Relaxed crystal structures

AlNbO4 (I41md), relaxed in r2SCANh:
{"group": "I4_1md", "cell": {"a": 6.449, "c": 5.903}, "sites": [["Nb", "4a", 0, 0, 0], ["Al", "4a", 0, 0, 0.489], ["O", "8b", 0, 0.3054, 0.9739], ["O", "8b", 0, 0.3008, 0.4892]]}
